Relaxed structures: Im-3 IrP3(110) on P-4m2 InGaSb2(100) [zincblende (110)]

2 cells of IrP3(110) on 3 of InGaSb2(100), with [001] along [011]; the film is strained by −2.4% and −4.0% in the plane and +2.1% along its normal. The learned potential PET-MAD placed the film on the substrate, for up to three pairs of terminations. DFT then relaxed up to 6 Å on each side of the interface, with the rest of the substrate held and the rest of the film rigid, and the same atoms of each slab alone.

The interface (15 Ga, 15 In, 32 Ir, 96 P and 30 Sb atoms), relaxed in r2SCAN+rVV10:
188
Lattice="4.4447 6.3882 0 -8.8893 6.3882 0 0 0 57.6" pbc="T T F"
Sb -0.003 1.559 6.509
Sb -4.447 7.947 6.509
Sb -0.003 7.947 6.509
Ga -2.225 2.757 7.369
Ga -6.67 9.146 7.369
Ga -2.225 9.146 7.369
In 0.003 0.08 8.942
In -4.442 6.468 8.942
In 0.003 6.468 8.942
Sb -2.223 4.736 9.102
Sb 2.222 4.736 9.102
Sb -2.223 11.124 9.102
Sb 0 1.708 11.269
Ga -2.222 3.194 11.269
Ga 2.222 3.194 11.269
Sb -4.445 8.096 11.269
Sb 0 8.096 11.269
Ga -2.222 9.582 11.269
In 0 0 13.492
Sb -2.222 4.681 13.492
Sb 2.222 4.681 13.492
In -4.445 6.388 13.492
In 0 6.388 13.492
Sb -2.222 11.069 13.492
Sb 0 1.708 15.714
Ga -2.222 3.194 15.714
Ga 2.222 3.194 15.714
Sb -4.445 8.096 15.714
Sb 0 8.096 15.714
Ga -2.222 9.582 15.714
In 0 0 17.936
Sb -2.222 4.681 17.936
Sb 2.222 4.681 17.936
In -4.445 6.388 17.936
In 0 6.388 17.936
Sb -2.222 11.069 17.936
Sb 0 1.708 20.159
Ga -2.222 3.194 20.159
Ga 2.222 3.194 20.159
Sb -4.445 8.096 20.159
Sb 0 8.096 20.159
Ga -2.222 9.582 20.159
Sb -2.269 11.172 22.182
Sb 2.167 4.593 22.443
Sb -2.221 4.696 22.381
In -4.431 6.423 22.441
In -0.006 6.411 22.446
In 4.338 6.39 22.395
Ga -2.41 9.625 24.276
Sb -0.088 8.336 24.572
Ga -6.796 9.344 24.598
Ga -2.217 3.33 24.671
Sb -0.173 1.53 24.753
Sb -4.456 8.024 24.777
Sb -6.5 5.397 25.755
Sb 2.035 4.49 26.767
Sb -2.235 4.191 27.195
In 4.312 6.231 27.151
In -3.895 6.498 27.198
In -0.399 7.526 27.217
Ir -6.706 5.024 28.256
Ir 0.01 5.136 28.305
P 1.204 3.213 28.906
P -1.128 9.525 28.916
P -0.326 1.565 29.091
P -2.781 8.022 29.173
P -5.676 6.609 29.442
P 1.1 6.756 29.532
P -2.274 2.855 30.145
P -1.143 4.797 30.223
P -4.413 9.301 30.318
P -3.326 11.201 30.267
Ir -4.455 3.413 31.046
Ir 2.255 3.433 31.031
P -4.404 5.728 31.021
Ir -0.026 0.261 31.124
P 2.308 5.75 31.059
Ir -2.299 6.639 31.107
P -6.832 7.547 31.135
P -0.196 7.533 31.152
P 0.171 3.902 31.92
P -1.092 2.097 31.974
P -2.035 10.287 31.97
P -3.277 8.481 32.051
P -5.612 6.658 32.736
P 1.054 6.661 32.745
P -3.402 3.653 33.131
P -2.098 5.525 33.144
P -5.622 10.042 33.149
P -4.317 11.92 33.155
Ir -2.236 1.841 33.998
Ir -6.674 5.031 33.997
Ir -0.006 5.027 33.989
Ir -4.456 8.226 34.01
P -4.591 4.521 34.811
P 2.076 4.521 34.811
P -3.29 6.399 34.804
P 3.377 6.399 34.804
P -1.085 3.405 35.25
P -3.307 9.793 35.25
P -6.817 6.187 36.027
P -0.15 6.187 36.027
P -5.581 7.979 36.035
P 1.086 7.979 36.035
P 0.126 2.521 36.848
P -2.096 8.909 36.848
Ir -0.006 0.235 36.883
Ir -4.451 3.43 36.884
Ir 2.216 3.43 36.884
P -2.361 4.336 36.917
Ir -2.229 6.623 36.883
P -4.584 10.724 36.917
P -5.545 5.268 37.735
P 1.122 5.268 37.735
P -4.311 7.061 37.739
P 2.356 7.061 37.739
P -1.153 3.452 38.516
P -3.375 9.84 38.516
P -7.835 6.844 38.961
P -1.168 6.844 38.961
P -6.537 8.723 38.954
P 0.13 8.724 38.954
Ir -2.228 1.831 39.778
Ir -6.675 5.026 39.777
Ir -0.008 5.026 39.777
Ir -4.45 8.219 39.778
P -0.146 1.327 40.599
P 1.155 3.205 40.591
P -2.368 7.715 40.599
P -1.067 9.593 40.591
P -5.529 6.599 41.038
P 1.138 6.599 41.038
P -2.372 2.993 41.815
P -1.136 4.785 41.822
P -4.594 9.381 41.815
P -3.359 11.173 41.822
P -4.319 5.715 42.636
P 2.348 5.715 42.636
Ir -0.006 0.236 42.672
Ir -4.451 3.429 42.67
Ir 2.216 3.429 42.67
Ir -2.229 6.624 42.672
P -6.806 7.53 42.705
P -0.139 7.53 42.705
P -1.1 2.074 43.522
P 0.134 3.867 43.527
P -3.322 8.462 43.522
P -2.088 10.255 43.527
P -5.598 6.646 44.303
P 1.069 6.646 44.303
P -3.39 3.65 44.749
P -2.092 5.529 44.742
P -5.613 10.039 44.749
P -4.315 11.918 44.742
Ir -2.23 1.832 45.565
Ir -6.672 5.025 45.566
Ir -0.005 5.025 45.566
Ir -4.452 8.22 45.565
P -4.593 4.509 46.416
P 2.074 4.51 46.416
P -3.287 6.394 46.405
P 3.38 6.394 46.405
P -1.074 3.393 46.844
P -3.297 9.781 46.844
P -6.823 6.223 47.518
P -0.156 6.223 47.518
P -5.58 8.023 47.606
P 1.087 8.023 47.606
P 0.144 2.469 48.42
P -2.078 8.857 48.42
Ir 0.023 0.185 48.453
Ir -4.466 3.429 48.508
Ir 2.201 3.429 48.508
Ir -2.199 6.574 48.453
P -2.317 4.279 48.569
P -4.539 10.667 48.569
P -5.73 5.366 49.252
P 0.937 5.366 49.252
P -4.292 7.021 49.265
P 2.375 7.021 49.265
P -1.018 3.365 50.145
P -3.24 9.753 50.145
P -7.425 6.592 50.456
P -0.758 6.592 50.456
P -6.559 8.609 50.544
P 0.108 8.609 50.544
Ir -2.25 1.766 51.102
Ir -4.472 8.154 51.102

The strained slab of Im-3 IrP3(110) alone (32 Ir and 96 P atoms), relaxed in r2SCAN+rVV10:
128
Lattice="4.4447 6.3882 0 -8.8893 6.3882 0 0 0 35.84" pbc="T T F"
Ir -0.331 5.172 6.649
Ir -2.205 11.008 6.593
P -1.893 7.101 6.913
P -0.956 9.217 6.976
P 0.82 3.216 7.15
P -0.62 1.55 7.246
P -5.68 6.453 7.457
P 0.981 6.612 7.654
P -4.617 9.126 8.34
P -3.45 10.984 8.384
P -2.267 2.728 8.462
P -1.207 4.618 8.564
P -4.415 5.601 9.087
Ir -0.112 0.111 9.207
Ir -4.473 3.259 9.173
Ir 2.154 3.291 9.165
P 2.226 5.595 9.174
P -6.883 7.367 9.167
Ir -2.301 6.458 9.283
P -0.224 7.396 9.345
P -3.39 8.336 10.046
P 0.133 3.72 10.135
P -2.108 10.123 10.054
P -1.114 1.92 10.176
P -5.667 6.504 10.806
P 1.02 6.498 10.897
P -3.455 3.514 11.283
P -2.16 5.388 11.317
P -5.679 9.894 11.254
P -4.373 11.771 11.258
Ir -6.729 4.876 12.108
Ir -0.06 4.875 12.149
Ir -4.519 8.071 12.112
Ir -2.286 1.685 12.154
P -4.646 4.37 12.944
P 2.02 4.37 12.944
P -3.345 6.249 12.936
P 3.322 6.249 12.936
P -1.141 3.255 13.383
P -3.363 9.643 13.383
P -6.872 6.037 14.16
P -0.205 6.037 14.16
P -5.637 7.829 14.167
P 1.03 7.829 14.167
Ir -0.062 0.084 15.015
P 0.07 2.371 14.981
Ir -4.507 3.28 15.016
Ir 2.16 3.28 15.016
P -2.417 4.186 15.05
Ir -2.285 6.472 15.015
P -2.152 8.759 14.981
P -4.639 10.574 15.05
P -5.6 5.118 15.867
P 1.066 5.118 15.867
P -4.366 6.91 15.872
P 2.301 6.91 15.872
P -1.209 3.302 16.648
P -3.431 9.69 16.648
P -7.891 6.694 17.094
P -1.224 6.694 17.094
P -6.593 8.573 17.087
P 0.074 8.573 17.087
Ir -2.283 1.68 17.911
Ir -6.73 4.876 17.91
Ir -0.063 4.876 17.91
Ir -4.506 8.069 17.911
P -0.202 1.176 18.731
P 1.099 3.055 18.724
P -2.424 7.564 18.731
P -1.123 9.443 18.724
P -5.585 6.449 19.17
P 1.082 6.449 19.17
P -2.428 2.843 19.948
P -4.65 9.231 19.948
P -1.192 4.635 19.955
P -3.414 11.023 19.955
Ir -0.062 0.086 20.804
Ir -4.507 3.278 20.803
Ir 2.16 3.278 20.803
P -4.374 5.565 20.769
P 2.293 5.565 20.769
Ir -2.284 6.474 20.804
P -6.862 7.38 20.837
P -0.195 7.38 20.837
P -1.156 1.924 21.655
P 0.078 3.716 21.66
P -3.378 8.312 21.655
P -2.144 10.104 21.66
P -5.654 6.496 22.436
P 1.014 6.496 22.436
P -3.446 3.5 22.881
P -2.148 5.379 22.874
P -5.668 9.888 22.881
P -4.37 11.767 22.874
Ir -2.286 1.682 23.698
Ir -6.728 4.874 23.698
Ir -0.061 4.875 23.698
Ir -4.508 8.07 23.698
P -4.649 4.359 24.548
P 2.018 4.359 24.548
P -3.343 6.244 24.538
P 3.324 6.244 24.538
P -1.13 3.243 24.977
P -3.352 9.631 24.977
P -6.879 6.072 25.651
P -0.212 6.072 25.651
P -5.636 7.873 25.738
P 1.032 7.873 25.738
Ir -0.033 0.035 26.585
P 0.089 2.318 26.552
Ir -4.522 3.278 26.641
Ir 2.145 3.278 26.641
Ir -2.255 6.423 26.585
P -2.134 8.706 26.552
P -2.373 4.129 26.701
P -4.595 10.517 26.701
P -5.786 5.216 27.385
P 0.881 5.216 27.385
P -4.348 6.871 27.397
P 2.319 6.871 27.397
P -1.073 3.215 28.278
P -3.296 9.603 28.278
P -7.481 6.441 28.589
P -0.814 6.441 28.589
P -6.615 8.459 28.677
P 0.052 8.459 28.677
Ir -4.528 8.004 29.235
Ir 2.139 8.004 29.235

The interface (15 Ga, 15 In, 32 Ir, 96 P and 30 Sb atoms), relaxed in r2SCAN+rVV10:
188
Lattice="4.4447 6.3882 0 -8.8893 6.3882 0 0 0 57.6" pbc="T T F"
Sb -2.229 4.46 6.749
Sb 2.215 4.46 6.749
Sb -2.229 10.848 6.749
In -4.452 5.939 7.499
In -0.007 5.939 7.499
In -4.452 12.327 7.499
Ga -2.217 3.246 9.131
Ga 2.228 3.246 9.131
Ga -2.217 9.634 9.131
Sb 0.003 1.752 9.191
Sb -4.441 8.14 9.191
Sb 0.003 8.14 9.191
In 0 0 11.408
Sb -2.222 4.681 11.408
Sb 2.222 4.681 11.408
In -4.445 6.388 11.408
In 0 6.388 11.408
Sb -2.222 11.069 11.408
Sb 0 1.708 13.631
Ga -2.222 3.194 13.631
Ga 2.222 3.194 13.631
Sb -4.445 8.096 13.631
Sb 0 8.096 13.631
Ga -2.222 9.582 13.631
In 0 0 15.853
Sb -2.222 4.681 15.853
Sb 2.222 4.681 15.853
In -4.445 6.388 15.853
In 0 6.388 15.853
Sb -2.222 11.069 15.853
Sb 0 1.708 18.075
Ga -2.222 3.194 18.075
Ga 2.222 3.194 18.075
Sb -4.445 8.096 18.075
Sb 0 8.096 18.075
Ga -2.222 9.582 18.075
In 0 0 20.298
Sb -2.222 4.681 20.298
Sb 2.222 4.681 20.298
In -4.445 6.388 20.298
In 0 6.388 20.298
Sb -2.222 11.069 20.298
Sb -0.126 1.881 22.349
Ga -2.11 9.434 22.348
Ga -6.638 9.461 22.41
Sb -4.359 8.062 22.564
Ga -2.36 3.319 22.651
Sb 0.027 7.919 22.747
Sb -6.638 5.09 23.975
In 4.168 6.341 24.271
Sb 2.113 4.544 24.573
In -4.223 6.32 24.815
Sb -2.279 4.359 25.213
In -0.067 6.168 25.174
Ga -2.797 10.485 26.224
Sb 0.477 1.008 26.732
Sb -4.422 8.486 26.744
Ga 2.019 3.145 26.804
Sb -0.785 8.523 26.962
Ga -2.837 2.728 28.036
Ir -0.551 5.972 28.008
Ir -7.166 5.638 28.149
P 0.66 4.043 28.588
P -0.661 2.126 28.67
P -1.707 10.17 28.888
P -3.398 8.748 29.101
P -6.196 7.32 29.302
P 0.511 7.379 29.334
P -1.704 5.611 29.983
P -2.952 3.829 30.116
P -5.008 10.054 30.144
P -3.866 11.944 30.065
Ir -0.612 1.009 30.848
Ir 1.66 4.179 30.82
P -4.988 6.48 30.922
P 1.747 6.467 30.862
Ir -2.873 7.388 30.937
P -7.401 8.29 30.924
Ir -5.046 4.173 30.969
P -0.752 8.278 30.972
P -1.671 2.857 31.735
P -0.414 4.665 31.71
P -2.653 11.036 31.828
P -3.874 9.232 31.891
P -6.219 7.439 32.579
P 0.496 7.401 32.553
P 3.981 6.317 32.948
P -3.976 4.422 33
P 2.671 4.417 32.955
P -2.668 6.294 32.981
Ir -2.807 2.602 33.804
Ir -7.271 5.808 33.824
Ir -0.583 5.788 33.802
Ir -5.052 8.997 33.836
P -5.176 5.289 34.632
P 1.491 5.29 34.632
P -3.875 7.168 34.624
P 2.792 7.168 34.624
P -1.67 4.174 35.071
P -3.893 10.562 35.071
P -7.402 6.956 35.848
P -0.735 6.956 35.848
P -6.166 8.748 35.856
P 0.501 8.748 35.856
Ir -0.592 1.004 36.704
P -0.459 3.29 36.669
Ir -5.036 4.199 36.705
Ir 1.631 4.199 36.705
P -2.947 5.105 36.738
Ir -2.814 7.392 36.704
P -2.682 9.678 36.669
P -5.169 11.493 36.738
P -6.13 6.037 37.556
P 0.537 6.037 37.556
P -4.896 7.83 37.56
P 1.771 7.83 37.56
P -1.739 4.221 38.337
P -3.961 10.609 38.337
P 0.469 1.225 38.782
P 1.767 3.104 38.775
P -1.753 7.613 38.782
P -0.456 9.492 38.775
Ir -2.813 2.6 39.599
Ir -7.26 5.795 39.598
Ir -0.593 5.795 39.598
Ir -5.035 8.988 39.599
P -0.731 2.095 40.42
P 0.57 3.974 40.412
P -2.954 8.484 40.42
P -1.653 10.362 40.412
P -6.115 7.368 40.859
P 0.552 7.368 40.859
P -2.957 3.762 41.636
P -1.722 5.554 41.643
P -5.18 10.15 41.636
P -3.944 11.942 41.643
Ir -0.592 1.005 42.492
Ir -5.036 4.198 42.491
Ir 1.63 4.198 42.491
P -4.904 6.484 42.457
P 1.763 6.484 42.457
Ir -2.814 7.393 42.492
P -7.391 8.299 42.526
P -0.724 8.299 42.526
P -1.686 2.843 43.343
P -0.451 4.636 43.348
P -3.908 9.231 43.343
P -2.674 11.024 43.348
P -6.183 7.415 44.124
P 0.484 7.415 44.124
P -3.976 4.419 44.57
P 2.691 4.419 44.57
P -2.678 6.298 44.563
P 3.989 6.298 44.563
Ir -2.815 2.601 45.386
Ir -7.258 5.794 45.387
Ir -0.591 5.794 45.387
Ir -5.038 8.989 45.386
P -5.178 5.278 46.237
P 1.489 5.278 46.237
P -3.873 7.163 46.226
P 2.795 7.163 46.226
P -1.66 4.162 46.665
P -3.882 10.55 46.665
P -7.408 6.991 47.339
P -0.741 6.991 47.339
P -6.165 8.792 47.426
P 0.502 8.792 47.426
P -0.441 3.237 48.241
P -2.663 9.626 48.241
Ir -0.562 0.954 48.274
Ir -5.051 4.197 48.33
Ir 1.616 4.197 48.33
Ir -2.785 7.343 48.274
P -2.902 5.048 48.39
P -5.125 11.436 48.39
P -6.315 6.135 49.073
P 0.352 6.135 49.073
P -4.878 7.79 49.086
P 1.789 7.79 49.086
P -1.603 4.134 49.966
P -3.825 10.522 49.966
P -8.01 7.361 50.277
P -1.343 7.361 50.277
P 1.745 2.99 50.365
P -0.477 9.378 50.365
Ir -2.835 2.535 50.923
Ir -5.057 8.923 50.923
